Relaxed point defects in BePSnLiN4 (I-4)

Each is one defect in a periodic cell, named by the atoms that it adds and removes. Nearby atoms may have rearranged, and its site needn't be the most stable one. Unless it was free, the lattice is the bulk crystal's, which may come from another functional.

One interstitial H atom (Be12HLi12N48P12Sn12, charge +1), loosely relaxed in r2SCAN:
97
Lattice="-4.5028 4.5028 -7.9178 -6.7543 -6.7543 -3.9589 -6.7543 6.7543 3.9589" pbc="T T T"
N -10.415 -1.074 -10.834
P -11.24 -0.003 -9.899
N -12.323 -0.824 -8.958
N -10.166 0.825 -8.958
Be -8.905 0.049 -8.039
Sn -11.254 2.247 -7.924
Sn -15.76 2.254 -7.927
Sn -6.722 2.257 -7.934
Be -8.999 4.493 -7.906
N -8.156 -3.314 -6.888
N -9.753 -1.206 -6.916
N -12.702 1.195 -6.898
N -8.148 1.168 -6.911
N -14.349 3.335 -6.877
N -9.832 3.301 -6.869
N -5.326 3.333 -6.865
N -12.66 5.68 -6.894
N -8.171 5.671 -6.862
H -10.012 -0.386 -6.338
P -8.988 2.223 -5.957
Li -15.754 4.501 -5.95
Li -11.244 4.5 -5.955
P -13.481 6.756 -5.961
P -8.928 -2.303 -5.885
Li -6.735 0.006 -5.939
P -13.525 2.259 -5.945
P -4.496 2.253 -5.935
Li -6.765 4.488 -5.938
P -9.005 6.753 -5.936
Li -11.56 0.192 -5.712
N -10.052 -3.083 -4.997
N -7.912 -1.411 -4.979
N -10.062 1.342 -5.042
N -14.59 1.421 -5.001
N -5.564 1.424 -4.993
N -7.937 3.049 -4.997
N -12.431 3.072 -5.013
N -3.425 3.099 -4.988
N -14.555 5.914 -5.034
N -10.077 5.92 -5.002
N -12.417 7.583 -5.012
N -7.933 7.587 -5.003
Sn -4.489 -0.005 -3.967
Be -11.266 2.25 -3.953
Be -6.747 2.241 -3.954
Be -2.254 2.247 -3.958
Sn -13.48 4.509 -3.977
Sn -9.003 4.493 -3.972
Sn -4.544 4.49 -3.978
Be -11.247 6.753 -3.961
Be -6.766 6.758 -3.966
Be -6.725 -2.253 -3.941
Be -11.256 -2.248 -3.947
Sn -8.979 -0.005 -3.892
N -7.573 -3.43 -2.907
N -10.423 -1.084 -2.908
N -5.902 -1.074 -2.911
N -12.089 1.061 -2.937
N -7.563 1.08 -2.897
N -3.079 1.073 -2.914
N -10.423 3.419 -2.929
N -5.917 3.429 -2.897
N -12.081 5.575 -2.918
N -7.584 5.568 -2.931
N -10.417 7.942 -2.912
Li -9 -2.262 -1.965
Li -4.485 -2.242 -1.983
P -11.26 -0.003 -1.982
P -6.728 -0.004 -1.97
P -2.26 0.002 -1.966
Li -13.495 2.249 -1.976
Li -4.49 2.243 -1.974
Li -8.997 2.263 -1.967
P -11.248 4.498 -1.984
P -6.762 4.51 -1.974
Li -9.004 6.75 -1.999
N -10.181 0.83 -1.056
N -10.173 5.329 -1.051
N -12.335 -0.829 -1.048
N -7.815 -0.834 -1.048
N -3.322 -0.83 -1.026
N -5.662 0.825 -1.032
N -1.176 0.836 -1.041
N -12.32 3.667 -1.044
N -7.823 3.674 -1.037
N -5.692 5.349 -1.033
Be -13.503 0.002 0.001
Be -8.999 0 -0.008
Sn -11.247 2.248 -0.006
Sn -2.243 2.234 0.031
Sn -6.74 2.253 -0.012
Be -9.009 4.496 -0.001
Sn -6.805 6.749 0.04
N -9.829 3.321 1.036
N -5.323 3.321 1.035
N -8.191 5.667 1.065
Li -6.744 4.492 1.971

One interstitial H atom (Be12HLi12N48P12Sn12, charge -1), loosely relaxed in r2SCAN:
97
Lattice="-4.5028 4.5028 -7.9178 -6.7543 -6.7543 -3.9589 -6.7543 6.7543 3.9589" pbc="T T T"
N -10.428 -1.053 -10.82
P -11.276 0.017 -9.897
N -12.345 -0.811 -8.952
N -10.212 0.854 -8.964
Be -9.013 -4.49 -7.892
Be -13.521 0.018 -7.91
Be -9.04 0.035 -7.912
Sn -6.688 2.131 -7.853
Sn -11.273 2.275 -7.911
Be -9.002 4.493 -7.902
Be -4.511 4.507 -7.876
H -5.872 0.934 -6.96
N -8.179 -3.303 -6.863
N -9.859 -1.172 -6.877
N -12.689 1.198 -6.863
N -8.324 1.207 -6.882
N -14.35 3.339 -6.871
N -12.713 5.652 -6.93
N -8.176 5.689 -6.867
N -9.892 3.372 -6.843
N -5.314 3.38 -6.826
P -13.5 6.772 -6.001
P -9.018 -2.23 -5.935
Li -11.272 0.017 -5.936
Li -6.761 0.071 -5.902
P -13.519 2.274 -5.927
P -9.064 2.271 -5.926
P -4.509 2.273 -5.913
Li -15.761 4.529 -5.925
Li -11.291 4.533 -5.922
Li -6.767 4.496 -5.95
P -9.007 6.768 -5.934
N -12.365 7.622 -5.237
N -10.087 -3.071 -5.002
N -7.952 -1.392 -4.994
N -14.591 1.44 -4.989
N -10.132 1.45 -4.962
N -12.459 3.106 -4.98
N -7.962 3.088 -4.994
N -3.409 3.1 -4.978
N -10.087 5.949 -4.995
N -14.566 5.979 -5
N -7.936 7.605 -4.997
N -5.529 1.48 -4.867
Be -11.259 -2.239 -3.962
Be -6.767 -2.234 -3.957
Sn -9.026 0.034 -3.96
Sn -13.527 4.542 -3.951
Sn -9.023 4.52 -3.953
Sn -4.518 4.509 -3.969
Be -11.318 6.824 -3.955
Sn -4.493 0.01 -3.919
Be -11.28 2.269 -3.931
Be -6.762 2.27 -3.926
Sn -9.017 9.017 -3.946
N -7.603 -3.421 -2.927
N -10.439 -1.057 -2.923
N -5.929 -1.066 -2.904
N -12.113 1.085 -2.897
N -7.599 1.084 -2.902
N -3.071 1.069 -2.864
N -10.42 3.43 -2.89
N -5.94 3.464 -2.899
N -12.082 5.553 -2.924
N -7.604 5.597 -2.904
N -10.41 7.955 -2.894
Li -9.02 -2.242 -1.995
P -11.275 0.004 -1.976
P -6.764 0.009 -1.971
Li -13.526 2.268 -1.973
Li -9.007 2.261 -1.955
Li -4.522 2.262 -1.984
P -11.263 4.511 -1.972
P -6.768 4.529 -1.964
Li -9.022 6.772 -1.97
Li -4.483 -2.257 -1.95
P -2.246 -0.022 -1.935
N -7.846 -0.835 -1.057
N -3.29 -0.871 -0.988
N -12.339 -0.827 -1.034
N -10.203 0.834 -1.049
N -5.689 0.837 -1.034
N -1.168 0.833 -1.02
N -12.348 3.686 -1.042
N -7.827 3.685 -1.027
N -10.196 5.352 -1.034
N -5.693 5.36 -1.03
Be -9.022 -0.004 -0.017
Sn -11.285 2.256 -0.019
Sn -6.761 2.261 0.029
Sn -2.263 2.253 -0.008
Be -9.018 4.51 0
Sn -6.772 6.773 0.01
N -9.869 3.322 0.993
N -5.311 3.333 1.027
N -8.181 5.692 1.042
Li -6.739 4.537 1.93
